Relaxed point defects in Ca2Ge7O16 (P-4b2)

Each is one defect in a periodic cell, named by the atoms that it adds and removes. Nearby atoms may have rearranged, and its site needn't be the most stable one. Unless it was free, the lattice is the bulk crystal's, which may come from another functional.

P in place of one Ge atom (Ca8Ge27O64P, atomic moments summing to 0.8 μB), loosely relaxed in HSE06:
100
Lattice="0 0 9.3027 11.3725 0 0 0 11.3725 0" pbc="T T T"
Ca 9.542 3.784 0.044
Ge 4.196 9.82 0.004
Ca 1.825 7.58 0.074
O 8.73 5.991 0.92
O 8.174 0.318 1.034
O 2.569 5.381 1.003
O 3.238 11.056 1.035
O 1.957 2.683 1.07
O 7.636 3.014 1.068
O 3.732 8.348 1.089
O 9.434 8.647 1.13
O 5.702 1.324 1.165
O 0.111 4.416 1.234
O 5.701 10.017 1.172
O 11.328 6.821 1.337
O 10.578 1.683 1.528
O 0.802 9.751 1.476
O 4.939 4.084 1.594
O 6.385 7.194 1.59
Ge 0.763 2.128 2.264
Ge 6.47 3.527 2.297
P 11.318 5.576 2.255
Ge 4.9 7.812 2.305
Ge 10.641 9.285 2.271
Ge 2.143 10.592 2.329
Ge 5.702 11.361 2.328
Ge 9.229 0.81 2.351
Ge 3.577 4.921 2.364
Ge 7.807 6.418 2.36
O 1.571 0.741 3.035
O 10.038 5.374 3.01
O 9.833 10.674 3.042
O 7.292 4.89 3.115
O 3.997 6.475 3.119
O 1.099 5.652 3.29
O 8.368 7.599 3.543
O 4.361 11.371 3.484
O 7.043 11.368 3.484
O 8.698 1.969 3.579
O 5.996 2.46 3.611
O 0.298 3.117 3.646
O 2.943 3.765 3.55
O 11.152 8.319 3.632
O 5.363 8.886 3.616
O 2.664 9.434 3.559
Ca 9.444 3.895 4.628
Ca 1.87 7.523 4.556
Ge 4.146 9.87 4.645
Ge 7.221 1.504 4.662
Ca 3.822 1.894 4.663
Ge 1.459 4.124 4.654
Ge 9.917 7.285 4.699
Ca 7.548 9.456 4.663
O 2.454 5.383 5.602
O 8.196 0.3 5.703
O 7.617 3.018 5.726
O 8.899 5.955 5.749
O 3.703 8.372 5.706
O 3.191 11.082 5.698
O 5.705 1.316 5.815
O 1.918 2.681 5.756
O 11.357 4.483 5.768
O 9.439 8.746 5.773
O 5.659 10.012 5.828
O 4.87 4.043 6.141
O 0.149 7.242 6.059
O 6.457 7.319 6.156
O 10.634 1.549 6.297
O 0.743 9.916 6.317
Ge 6.403 3.544 6.905
Ge 3.532 4.934 6.946
Ge 4.922 7.847 6.883
Ge 0.782 2.108 6.995
Ge 0.045 5.762 6.997
Ge 7.77 6.433 7
Ge 10.66 9.181 6.997
Ge 5.694 11.358 6.971
Ge 9.243 0.71 7.065
Ge 2.18 10.634 7.076
O 4.121 6.441 7.649
O 7.153 4.937 7.735
O 1.698 0.817 7.818
O 9.751 10.547 7.799
O 7.028 0.013 8.125
O 1.406 5.678 8.134
O 4.354 11.324 8.12
O 8.707 1.943 8.232
O 5.977 2.475 8.245
O 3.06 3.734 8.176
O 10.11 5.686 8.189
O 8.348 7.638 8.18
O 2.687 9.403 8.245
O 0.335 3.242 8.276
O 5.391 8.851 8.258
O 11.059 8.19 8.425
Ge 7.199 1.525 9.291
Ca 3.814 1.84 9.276
Ge 1.613 4.179 9.269
Ge 9.777 7.178 9.301
Ca 7.603 9.519 9.284

P in place of one Ge atom (Ca8Ge27O64P, charge -1), relaxed in HSE06:
100
Lattice="0 0 9.3027 11.3725 0 0 0 11.3725 0" pbc="T T T"
Ca 7.616 9.515 0.023
Ge 4.19 9.769 0.019
Ge 9.801 7.083 0.073
Ca 9.676 3.721 0.161
Ca 1.772 7.504 0.162
O 2.678 5.403 0.918
O 2.118 2.598 0.979
O 8.676 5.985 1.004
O 3.225 11.012 1.007
O 8.168 0.343 1.05
O 5.692 1.323 1.141
O 7.644 3.04 1.076
O 3.76 8.298 1.106
O 0.363 4.217 1.155
O 9.444 8.616 1.16
O 5.7 10.017 1.18
O 11.211 6.61 1.325
O 10.582 1.716 1.431
O 0.792 9.648 1.49
O 5.027 4.193 1.626
O 6.444 7.17 1.74
Ge 0.794 2.248 2.115
Ge 5.682 0.002 2.322
Ge 9.287 0.85 2.316
Ge 6.53 3.611 2.329
Ge 3.584 4.938 2.338
P 10.991 5.306 2.313
Ge 4.924 7.786 2.349
Ge 10.618 9.277 2.305
Ge 2.097 10.61 2.296
Ge 7.946 6.486 2.536
O 1.484 0.757 2.911
O 9.875 10.721 3.019
O 7.398 4.902 3.214
O 3.955 6.484 3.153
O 0.912 5.531 3.315
O 4.325 0.018 3.464
O 7.004 0.014 3.503
O 2.92 3.763 3.482
O 9.882 6.065 3.48
O 2.606 9.45 3.541
O 8.718 1.966 3.567
O 6.023 2.489 3.593
O 0.29 2.997 3.634
O 5.32 8.918 3.637
O 8.278 7.824 3.664
O 11.085 8.373 3.724
Ca 9.4 4.002 4.478
Ca 1.812 7.462 4.479
Ge 7.235 1.525 4.648
Ca 3.822 1.936 4.621
Ge 1.388 4.122 4.568
Ge 4.077 9.881 4.626
Ge 9.842 7.391 4.735
Ca 7.487 9.541 4.765
O 2.416 5.369 5.533
O 8.178 0.318 5.732
O 1.93 2.684 5.697
O 7.639 3.038 5.706
O 3.651 8.377 5.692
O 3.132 11.082 5.673
O 5.701 1.331 5.803
O 11.294 4.391 5.752
O 8.887 6.095 5.751
O 9.424 8.814 5.848
O 11.361 7.098 5.897
O 5.585 10.02 5.859
O 4.876 4.042 6.064
O 6.472 7.409 6.158
O 10.669 1.432 6.278
O 0.733 9.853 6.379
Ge 0.807 2.075 6.925
Ge 6.404 3.571 6.865
Ge 3.525 4.946 6.854
Ge 4.9 7.884 6.856
Ge 5.688 0.01 6.974
Ge 11.357 5.679 6.971
Ge 7.754 6.5 7.021
Ge 9.249 0.725 7.083
Ge 10.625 9.222 7.092
Ge 2.193 10.594 7.092
O 4.155 6.426 7.569
O 7.111 4.991 7.67
O 1.718 0.794 7.788
O 9.72 10.57 7.884
O 1.405 5.682 8.044
O 7.01 0.022 8.144
O 3.118 3.744 8.098
O 4.328 11.279 8.091
O 8.715 1.961 8.24
O 5.996 2.499 8.215
O 0.399 3.209 8.194
O 10.069 5.616 8.19
O 8.364 7.627 8.246
O 5.39 8.823 8.275
O 2.686 9.344 8.255
O 11.049 8.11 8.41
Ca 3.845 1.809 9.185
Ge 1.693 4.164 9.208
Ge 7.202 1.556 9.299

Mo in place of one Ca atom (Ca7Ge28MoO64, charge +4), loosely relaxed in r2SCAN:
100
Lattice="0 0 9.3027 11.3725 0 0 0 11.3725 0" pbc="T T T"
Ge 7.201 1.399 0.005
Ca 3.85 1.863 0.017
Mo 1.451 7.96 0.009
Ca 7.442 9.346 0.071
Ge 1.604 4.015 0.224
O 3.036 8.183 0.725
O 8.148 0.16 1.041
O 8.992 5.937 0.997
O 3.09 11.039 1.003
O 5.659 1.028 1.082
O 1.929 2.498 1.147
O 7.613 2.911 1.063
O 0.013 4.385 1.136
O 0.196 7.056 1.128
O 9.455 8.606 1.056
O 2.401 5.343 1.171
O 5.313 9.657 1.374
O 10.551 1.587 1.514
O 0.804 9.593 1.495
O 4.966 4.095 1.551
O 6.679 7.322 1.568
Ge 9.201 0.72 2.34
Ge 0.682 2.011 2.338
Ge 6.504 3.54 2.289
Ge 10.572 9.216 2.304
Ge 3.681 5.028 2.358
Ge 0.104 5.647 2.362
Ge 8.026 6.4 2.422
Ge 5.246 7.955 2.369
Ge 2.119 10.556 2.394
Ge 5.65 11.233 2.385
O 4.136 6.676 2.875
O 7.362 4.888 3.094
O 9.853 10.611 3.094
O 1.439 0.621 3.158
O 10.031 5.738 3.392
O 5.999 2.402 3.542
O 0.369 3.26 3.541
O 2.767 9.338 3.489
O 4.289 11.333 3.491
O 7.021 11.277 3.49
O 8.697 1.897 3.562
O 1.345 5.761 3.601
O 8.418 7.664 3.604
O 11.096 8.148 3.601
O 3.165 3.978 3.703
O 5.48 8.878 3.819
Ge 7.212 1.466 4.632
Ca 3.879 1.95 4.624
Ca 9.481 3.803 4.636
Ge 1.556 4.21 4.64
Ge 9.89 7.203 4.7
Ca 1.809 7.694 4.692
Ge 4.14 9.859 4.712
Ca 7.537 9.463 4.82
O 3.13 11.124 5.637
O 8.168 0.276 5.712
O 1.994 2.717 5.674
O 7.617 2.977 5.697
O 8.911 5.956 5.674
O 5.695 1.299 5.801
O 0.015 4.383 5.754
O 3.661 8.371 5.793
O 9.437 8.692 5.766
O 0.005 7.104 5.908
O 0.756 9.851 6.043
O 5.585 9.984 5.953
O 2.25 5.404 6.058
O 10.532 1.831 6.205
O 4.868 3.971 6.209
O 6.519 7.408 6.191
Ge 0.737 2.327 6.853
Ge 6.442 3.464 6.929
Ge 0.337 5.686 6.935
Ge 7.783 6.4 6.949
Ge 4.94 7.846 6.899
Ge 10.642 9.344 6.852
Ge 2.001 10.788 6.93
Ge 5.64 0.023 7.013
Ge 9.264 0.817 6.983
Ge 3.651 4.915 7.102
O 1.461 0.915 7.711
O 7.301 4.859 7.709
O 4.386 6.368 7.727
O 9.906 10.708 7.712
O 0.48 3.603 8.121
O 4.176 11.317 8.064
O 8.664 1.903 8.241
O 5.967 2.37 8.248
O 10.395 5.779 8.164
O 1.586 6.582 8.207
O 8.39 7.574 8.168
O 2.323 9.509 8.223
O 6.929 11.246 8.198
O 3.06 3.838 8.383
O 11.152 8.438 8.363
O 5.181 8.812 8.379
Ca 9.454 3.845 9.215
Ge 9.82 7.165 9.227
Ge 3.96 9.866 9.21

Mo in place of one Ca atom (Ca7Ge28MoO64, charge +2, atomic moments summing to 1.9 μB), relaxed in r2SCAN:
100
Lattice="0 0 9.3027 11.3725 0 0 0 11.3725 0" pbc="T T T"
Ge 1.541 4.209 0.001
Ca 7.517 9.436 0.049
O 2.484 5.583 0.971
O 3.561 8.191 0.984
O 3.158 11.024 0.99
O 8.132 0.258 1.057
O 5.626 1.203 1.102
O 1.968 2.754 1.096
O 7.563 2.986 1.058
O 0.036 4.424 1.135
O 8.992 6.025 1.08
O 0.194 7.063 1.12
O 9.498 8.703 1.054
O 5.526 9.847 1.265
O 10.576 1.65 1.536
O 4.871 4.156 1.546
O 6.471 7.293 1.51
O 0.781 9.829 1.549
Ge 4.935 7.87 2.238
Ge 0.746 2.171 2.271
Ge 6.399 3.575 2.272
Ge 0.054 5.713 2.345
Ge 10.635 9.296 2.291
Ge 5.655 11.312 2.33
Ge 9.224 0.769 2.355
Ge 3.527 5.021 2.382
Ge 7.825 6.457 2.359
Ge 2.145 10.646 2.391
O 1.614 0.825 3.08
O 7.302 4.912 3.065
O 4.114 6.524 3.105
O 9.793 10.631 3.112
O 1.435 5.693 3.441
O 4.287 11.329 3.448
O 10.096 5.719 3.493
O 2.682 9.389 3.526
O 6.987 11.34 3.492
O 8.686 1.929 3.581
O 5.966 2.454 3.571
O 0.307 3.257 3.594
O 3.037 3.785 3.565
O 8.362 7.64 3.57
O 11.093 8.151 3.56
O 5.376 8.852 3.641
Ge 7.186 1.495 4.646
Ca 3.802 1.873 4.597
Ca 9.497 3.806 4.648
Ge 9.865 7.232 4.639
Ca 1.893 7.577 4.648
Ge 4.146 9.831 4.647
Ge 1.547 4.178 4.656
Ca 7.559 9.483 4.699
O 8.146 0.275 5.722
O 1.956 2.674 5.724
O 7.618 2.996 5.712
O 2.467 5.405 5.735
O 8.945 5.99 5.7
O 9.472 8.721 5.73
O 3.168 11.061 5.653
O 5.66 1.295 5.801
O 0.035 4.41 5.802
O 3.704 8.366 5.768
O 5.644 9.969 5.847
O 0.008 7.121 5.855
O 10.6 1.617 6.229
O 4.944 4.095 6.179
O 6.516 7.303 6.208
O 0.84 9.798 6.189
Ge 0.773 2.138 6.935
Ge 6.456 3.532 6.937
Ge 4.963 7.829 6.9
Ge 10.709 9.211 6.912
Ge 9.264 0.709 7.022
Ge 3.614 4.945 7.001
Ge 0.029 5.739 6.951
Ge 7.856 6.429 7.021
Ge 5.63 11.337 6.965
Ge 2.186 10.619 7.056
O 4.155 6.46 7.741
O 9.847 10.555 7.749
O 1.61 0.783 7.783
O 7.332 4.888 7.754
O 4.165 11.21 8.03
O 8.675 1.874 8.236
O 5.947 2.441 8.236
O 0.343 3.305 8.214
O 3.021 3.811 8.241
O 10.112 5.718 8.161
O 1.38 5.881 8.175
O 8.441 7.65 8.197
O 6.893 11.308 8.192
O 11.27 8.169 8.325
O 5.34 8.84 8.304
O 2.506 9.246 8.31
Ca 3.754 1.83 9.246
Ge 7.16 1.47 9.298
Ca 9.479 3.786 9.299
Ge 9.894 7.223 9.292
Mo 1.822 7.51 9.301
Ge 4.097 9.78 9.298

Mo in place of one Ca atom (Ca7Ge28MoO64, atomic moments summing to 3.5 μB), loosely relaxed in r2SCAN:
100
Lattice="0 0 9.3027 11.3725 0 0 0 11.3725 0" pbc="T T T"
Ca 9.548 3.762 0.019
Ge 1.61 4.287 0.042
Ge 9.778 7.137 0
Ca 7.5 9.432 0.029
Mo 1.496 7.955 0.063
O 8.172 0.245 1.035
O 8.858 5.93 1.05
O 3.57 8.3 1.019
O 3.161 11.075 0.98
O 5.686 1.262 1.131
O 1.99 2.718 1.073
O 7.641 2.971 1.062
O 2.504 5.439 1.15
O 9.386 8.643 1.084
O 0.06 4.38 1.182
O 0.003 7.034 1.191
O 5.58 9.943 1.204
O 0.85 9.61 1.427
O 10.569 1.724 1.459
O 4.925 4.05 1.55
O 6.43 7.292 1.514
Ge 0.747 2.197 2.23
Ge 4.869 7.835 2.228
Ge 10.626 9.187 2.242
Ge 9.293 0.764 2.303
Ge 6.462 3.515 2.275
Ge 2.128 10.623 2.336
Ge 5.666 11.333 2.33
Ge 3.619 4.934 2.411
Ge 0.077 5.681 2.375
Ge 7.765 6.425 2.363
O 1.447 0.735 3.018
O 9.961 10.651 3.016
O 7.263 4.887 3.111
O 4.177 6.453 3.143
O 4.279 0.001 3.438
O 10.068 5.69 3.479
O 2.625 9.422 3.548
O 7.007 11.305 3.487
O 8.739 1.899 3.557
O 6.014 2.413 3.585
O 0.339 3.236 3.611
O 3.066 3.77 3.634
O 1.377 5.722 3.561
O 8.349 7.612 3.554
O 11.077 8.167 3.617
O 5.325 8.89 3.591
Ge 7.249 1.453 4.629
Ge 9.842 7.182 4.647
Ge 4.116 9.862 4.629
Ca 3.868 1.909 4.677
Ca 9.547 3.784 4.671
Ge 1.56 4.195 4.684
Ca 1.828 7.619 4.716
Ca 7.485 9.408 4.689
O 8.205 0.239 5.686
O 1.98 2.686 5.744
O 7.67 2.962 5.701
O 8.89 5.948 5.671
O 3.698 8.375 5.743
O 9.398 8.69 5.716
O 3.16 11.106 5.654
O 5.734 1.302 5.818
O 0.054 4.418 5.833
O 2.466 5.429 5.792
O 5.618 10.003 5.824
O 11.328 7.11 5.921
O 4.906 3.977 6.132
O 6.526 7.381 6.117
O 10.607 1.67 6.222
O 0.802 9.777 6.184
Ge 6.455 3.482 6.887
Ge 4.969 7.853 6.87
Ge 10.641 9.201 6.879
Ge 9.28 0.729 7.005
Ge 0.776 2.197 6.953
Ge 3.663 4.943 6.999
Ge 0.115 5.724 7.039
Ge 7.791 6.419 6.967
Ge 2.133 10.665 7.022
Ge 5.66 11.344 6.98
O 7.238 4.891 7.694
O 4.369 6.393 7.696
O 9.853 10.582 7.736
O 1.574 0.81 7.788
O 4.244 11.308 8.065
O 8.701 1.902 8.217
O 5.982 2.439 8.241
O 0.39 3.379 8.226
O 10.092 5.682 8.152
O 8.342 7.595 8.198
O 2.593 9.378 8.223
O 6.978 11.319 8.153
O 3.071 3.837 8.256
O 1.404 5.966 8.282
O 11.064 8.212 8.344
O 5.363 8.881 8.26
Ge 7.205 1.471 9.29
Ca 3.809 1.881 9.275
Ge 4.122 9.814 9.286

Mo in place of one Ca atom (Ca7Ge28MoO64, charge -2, atomic moments summing to 2 μB), loosely relaxed in r2SCAN:
100
Lattice="0 0 9.3027 11.3725 0 0 0 11.3725 0" pbc="T T T"
Ge 7.235 1.436 0.02
Ca 3.883 1.948 0.045
Ca 9.611 3.746 0.044
Ge 1.67 4.327 0.07
Ca 7.347 9.285 0.147
O 3.056 8.62 0.927
O 1.977 2.7 1.04
O 3.095 11.24 0.974
O 8.197 0.206 1.052
O 7.701 2.947 1.079
O 9.002 5.848 1.074
O 0.024 7.095 1.145
O 9.362 8.625 1.077
O 5.747 1.298 1.204
O 0.115 4.417 1.181
O 2.626 5.412 1.183
O 5.468 10.014 1.153
O 0.703 9.743 1.375
O 10.572 1.717 1.462
O 4.98 4.005 1.587
O 6.696 7.329 1.614
Ge 0.77 2.166 2.229
Ge 4.876 7.638 2.23
Ge 10.586 9.177 2.245
Ge 9.308 0.74 2.316
Ge 6.524 3.487 2.3
Ge 0.093 5.749 2.334
Ge 2.085 10.588 2.267
Ge 5.653 11.305 2.34
Ge 7.927 6.376 2.405
Ge 3.7 4.918 2.501
O 1.409 0.694 3.02
O 7.417 4.815 3.132
O 9.915 10.619 3.065
O 4.302 0.036 3.468
O 1.395 5.696 3.523
O 10.116 5.688 3.484
O 4.37 6.197 3.499
O 7.009 11.285 3.494
O 8.753 1.875 3.57
O 6.049 2.431 3.641
O 0.315 3.201 3.599
O 3.021 3.662 3.588
O 8.448 7.594 3.605
O 11.118 8.151 3.594
O 5.356 8.902 3.62
O 2.577 9.474 3.561
Ge 7.262 1.418 4.639
Ca 9.538 3.784 4.647
Ge 1.557 4.161 4.639
Ca 1.886 7.578 4.644
Ge 4.124 9.854 4.588
Ca 3.902 1.909 4.722
Ge 9.899 7.175 4.682
Ca 7.432 9.35 4.675
O 3.177 11.138 5.629
O 8.221 0.207 5.69
O 1.976 2.674 5.724
O 7.708 2.922 5.731
O 8.902 5.933 5.683
O 3.662 8.392 5.725
O 9.387 8.676 5.726
O 0.062 4.383 5.824
O 2.45 5.391 5.77
O 5.774 1.282 5.864
O 0.014 7.052 5.871
O 5.604 9.981 5.895
O 0.692 9.84 6.043
O 4.897 3.907 6.131
O 6.519 7.412 6.116
O 10.551 1.757 6.2
Ge 4.948 7.906 6.849
Ge 0.733 2.274 6.921
Ge 6.457 3.432 6.886
Ge 7.758 6.401 6.948
Ge 10.59 9.274 6.861
Ge 2.013 10.736 6.877
Ge 9.269 0.769 6.999
Ge 3.672 4.94 6.963
Ge 0.146 5.696 7.039
Ge 5.674 11.326 7.04
O 4.394 6.39 7.621
O 1.463 0.836 7.714
O 7.194 4.876 7.669
O 9.902 10.665 7.748
O 4.269 0.034 8.109
O 10.098 5.66 8.12
O 2.494 9.523 8.072
O 8.71 1.909 8.24
O 0.415 3.442 8.223
O 3.097 3.852 8.248
O 8.264 7.535 8.227
O 10.937 8.191 8.237
O 7.018 11.275 8.19
O 6.016 2.424 8.275
O 1.429 5.996 8.278
O 5.239 8.88 8.297
Ge 9.753 7.12 9.269
Mo 1.437 8.096 9.258
Ge 3.972 9.891 9.273

Mo in place of one Ca atom (Ca7Ge28MoO64, charge -1, atomic moments summing to 2.8 μB), relaxed in r2SCAN:
100
Lattice="0 0 9.3027 11.3725 0 0 0 11.3725 0" pbc="T T T"
Ca 9.56 3.761 0.04
Ge 9.757 7.138 0.007
Ca 7.486 9.431 0.04
Ge 1.615 4.298 0.05
Mo 1.482 7.959 0.06
O 8.178 0.247 1.041
O 3.556 8.308 1.032
O 3.164 11.09 1.004
O 1.995 2.728 1.079
O 7.65 2.975 1.073
O 8.85 5.922 1.063
O 9.365 8.645 1.096
O 5.694 1.277 1.151
O 0.068 4.387 1.202
O 2.517 5.454 1.151
O 11.364 7.041 1.196
O 5.578 9.954 1.214
O 0.832 9.62 1.414
O 10.568 1.735 1.459
O 6.42 7.297 1.511
O 4.922 4.041 1.551
Ge 0.745 2.212 2.238
Ge 4.859 7.836 2.239
Ge 10.612 9.196 2.249
Ge 9.295 0.773 2.313
Ge 6.461 3.511 2.284
Ge 2.096 10.63 2.334
Ge 5.671 11.341 2.344
Ge 3.624 4.938 2.417
Ge 0.072 5.698 2.387
Ge 7.748 6.426 2.371
O 1.447 0.753 3.034
O 9.964 10.663 3.041
O 7.25 4.888 3.13
O 4.191 6.446 3.167
O 4.299 0.02 3.466
O 10.063 5.689 3.49
O 7.022 11.309 3.493
O 8.737 1.916 3.563
O 6.011 2.414 3.599
O 0.335 3.247 3.624
O 3.059 3.769 3.633
O 1.381 5.738 3.565
O 8.337 7.615 3.562
O 11.071 8.161 3.617
O 5.317 8.895 3.603
O 2.616 9.439 3.552
Ge 7.253 1.457 4.639
Ge 4.107 9.879 4.635
Ca 3.869 1.92 4.693
Ca 9.55 3.789 4.686
Ge 1.56 4.208 4.692
Ge 9.828 7.185 4.657
Ca 1.811 7.641 4.728
Ca 7.475 9.41 4.699
O 8.207 0.241 5.695
O 7.676 2.966 5.713
O 8.878 5.944 5.682
O 9.386 8.698 5.722
O 3.159 11.126 5.668
O 5.739 1.318 5.84
O 1.986 2.702 5.757
O 0.056 4.43 5.839
O 2.473 5.444 5.791
O 3.679 8.394 5.755
O 5.613 10.011 5.837
O 11.315 7.117 5.928
O 4.897 3.97 6.125
O 6.512 7.391 6.106
O 10.604 1.691 6.212
O 0.804 9.774 6.174
Ge 6.446 3.476 6.89
Ge 4.961 7.869 6.872
Ge 10.639 9.209 6.881
Ge 9.288 0.742 7.008
Ge 0.774 2.209 6.96
Ge 3.668 4.95 6.999
Ge 7.766 6.419 6.969
Ge 2.124 10.674 7.03
Ge 5.655 11.351 6.995
Ge 0.104 5.733 7.052
O 7.205 4.896 7.702
O 4.376 6.399 7.701
O 9.872 10.599 7.746
O 1.557 0.817 7.805
O 4.239 11.322 8.08
O 8.701 1.916 8.22
O 0.388 3.399 8.232
O 10.078 5.678 8.159
O 8.318 7.595 8.203
O 2.588 9.385 8.235
O 6.978 11.323 8.165
O 5.978 2.444 8.256
O 3.073 3.845 8.258
O 1.402 5.984 8.288
O 11.055 8.211 8.347
O 5.357 8.891 8.269
Ge 7.211 1.476 9.299
Ca 3.816 1.894 9.294
Ge 4.113 9.822 9.301

Mo in place of one Ca atom (Ca7Ge28MoO64, charge +1, atomic moments summing to 2.8 μB), relaxed in r2SCAN:
100
Lattice="0 0 9.3027 11.3725 0 0 0 11.3725 0" pbc="T T T"
Ca 9.547 3.76 0.027
Ge 1.607 4.292 0.048
Ge 9.771 7.14 0.002
Ca 7.483 9.427 0.045
Mo 1.485 7.949 0.071
O 8.172 0.246 1.046
O 3.567 8.309 1.031
O 3.149 11.08 0.996
O 5.689 1.262 1.145
O 1.982 2.722 1.076
O 7.641 2.971 1.074
O 2.505 5.447 1.146
O 8.847 5.945 1.058
O 9.389 8.651 1.079
O 0.059 4.387 1.189
O 11.367 7.034 1.189
O 5.565 9.948 1.223
O 0.84 9.605 1.443
O 10.564 1.73 1.477
O 6.429 7.323 1.53
O 4.917 4.043 1.561
Ge 0.742 2.207 2.237
Ge 4.864 7.857 2.236
Ge 10.615 9.182 2.246
Ge 9.288 0.767 2.312
Ge 6.458 3.516 2.28
Ge 2.11 10.627 2.34
Ge 5.667 11.34 2.349
Ge 3.616 4.943 2.411
Ge 0.067 5.685 2.383
Ge 7.756 6.439 2.37
O 1.432 0.736 3.014
O 9.965 10.649 3.008
O 7.247 4.903 3.104
O 4.177 6.465 3.129
O 4.291 0.016 3.466
O 10.064 5.696 3.492
O 7.012 11.306 3.499
O 8.747 1.893 3.574
O 6.024 2.419 3.596
O 0.34 3.244 3.618
O 3.063 3.784 3.637
O 1.373 5.731 3.56
O 8.345 7.621 3.56
O 11.069 8.168 3.617
O 5.308 8.899 3.606
O 2.611 9.445 3.559
Ge 7.252 1.455 4.642
Ge 4.106 9.882 4.64
Ca 3.876 1.931 4.695
Ca 9.549 3.785 4.685
Ge 1.559 4.207 4.689
Ge 9.836 7.188 4.654
Ca 1.826 7.628 4.719
Ca 7.477 9.411 4.712
O 8.207 0.244 5.7
O 1.974 2.697 5.747
O 7.671 2.967 5.712
O 8.882 5.963 5.68
O 9.405 8.701 5.719
O 3.151 11.12 5.668
O 5.739 1.308 5.833
O 0.055 4.434 5.839
O 2.467 5.437 5.793
O 3.686 8.395 5.751
O 5.605 10.011 5.842
O 11.324 7.119 5.923
O 4.898 3.972 6.147
O 6.523 7.41 6.135
O 10.605 1.685 6.242
O 0.808 9.773 6.204
Ge 6.451 3.482 6.892
Ge 4.96 7.878 6.874
Ge 10.643 9.203 6.883
Ge 9.284 0.734 7.013
Ge 0.779 2.208 6.959
Ge 3.661 4.953 7.002
Ge 0.107 5.736 7.043
Ge 7.778 6.429 6.972
Ge 2.134 10.673 7.036
Ge 5.653 11.353 6.997
O 7.222 4.903 7.688
O 4.365 6.408 7.685
O 9.865 10.587 7.733
O 1.561 0.814 7.79
O 4.234 11.319 8.08
O 8.704 1.893 8.231
O 0.39 3.388 8.231
O 10.093 5.686 8.163
O 8.339 7.597 8.203
O 2.577 9.392 8.247
O 6.966 11.318 8.172
O 5.991 2.448 8.255
O 3.063 3.85 8.261
O 1.398 5.975 8.282
O 11.06 8.214 8.347
O 5.346 8.892 8.275
Ge 7.206 1.47 9.302
Ca 3.819 1.902 9.294
Ge 4.113 9.828 9.3

Mo in place of one Ca atom (Ca7Ge28MoO64, charge +3, atomic moments summing to 0.9 μB), loosely relaxed in r2SCAN:
100
Lattice="0 0 9.3027 11.3725 0 0 0 11.3725 0" pbc="T T T"
Ca 7.479 9.387 0.04
Ge 1.585 4.018 0.253
O 3.438 8.308 0.928
O 8.134 0.2 1.041
O 8.906 5.98 1.007
O 3.124 11.083 0.983
O 5.672 1.186 1.117
O 7.619 2.955 1.067
O 0.148 7.059 1.138
O 9.437 8.643 1.072
O 1.935 2.502 1.168
O 0.014 4.365 1.204
O 2.391 5.347 1.195
O 5.481 9.851 1.264
O 10.544 1.613 1.502
O 6.437 7.346 1.479
O 0.854 9.58 1.461
O 4.889 4.044 1.572
Ge 4.876 7.942 2.175
Ge 9.208 0.729 2.334
Ge 0.674 2.018 2.345
Ge 6.454 3.53 2.275
Ge 7.779 6.464 2.314
Ge 10.61 9.216 2.274
Ge 3.622 4.974 2.428
Ge 0.132 5.702 2.365
Ge 2.155 10.587 2.363
Ge 5.654 11.306 2.353
O 7.273 4.924 3.05
O 4.13 6.548 3.033
O 1.411 0.608 3.141
O 9.893 10.624 3.061
O 10.104 5.715 3.443
O 4.262 11.355 3.448
O 8.363 7.618 3.531
O 2.681 9.369 3.52
O 7.001 11.305 3.492
O 8.703 1.896 3.569
O 5.997 2.426 3.578
O 0.332 3.188 3.612
O 1.378 5.722 3.62
O 11.097 8.151 3.589
O 5.331 8.872 3.624
O 3.098 3.877 3.731
Ge 7.216 1.47 4.642
Ca 9.471 3.819 4.611
Ge 9.854 7.179 4.627
Ca 3.869 1.922 4.666
Ge 1.509 4.164 4.675
Ca 1.81 7.67 4.705
Ca 7.493 9.413 4.696
Ge 4.125 9.849 4.651
O 3.147 11.105 5.647
O 8.168 0.263 5.704
O 1.977 2.698 5.741
O 7.622 2.99 5.703
O 8.917 5.959 5.666
O 9.424 8.692 5.687
O 5.704 1.297 5.815
O 11.354 4.383 5.784
O 3.671 8.376 5.781
O 11.352 7.139 5.936
O 5.604 9.982 5.853
O 2.215 5.4 6.095
O 0.791 9.797 6.121
O 10.562 1.74 6.244
O 4.853 3.992 6.217
O 6.544 7.413 6.151
Ge 10.637 9.247 6.84
Ge 0.74 2.255 6.922
Ge 6.446 3.506 6.92
Ge 0.32 5.701 6.932
Ge 7.813 6.436 6.947
Ge 4.972 7.865 6.871
Ge 9.253 0.759 7.004
Ge 2.059 10.736 6.969
Ge 5.657 11.348 6.98
Ge 3.643 4.937 7.12
O 7.301 4.901 7.699
O 4.394 6.398 7.712
O 9.862 10.613 7.695
O 1.508 0.855 7.765
O 4.215 11.309 8.055
O 8.689 1.899 8.244
O 0.458 3.533 8.174
O 10.432 5.762 8.206
O 1.629 6.623 8.25
O 8.461 7.591 8.155
O 6.945 11.294 8.177
O 5.98 2.44 8.254
O 5.3 8.877 8.287
O 2.443 9.463 8.271
O 3.041 3.864 8.397
O 11.146 8.404 8.407
Ge 7.197 1.449 9.3
Ca 3.845 1.87 9.298
Ca 9.47 3.852 9.26
Ge 9.865 7.172 9.289
Mo 1.518 8.023 9.277
Ge 4.089 9.866 9.263
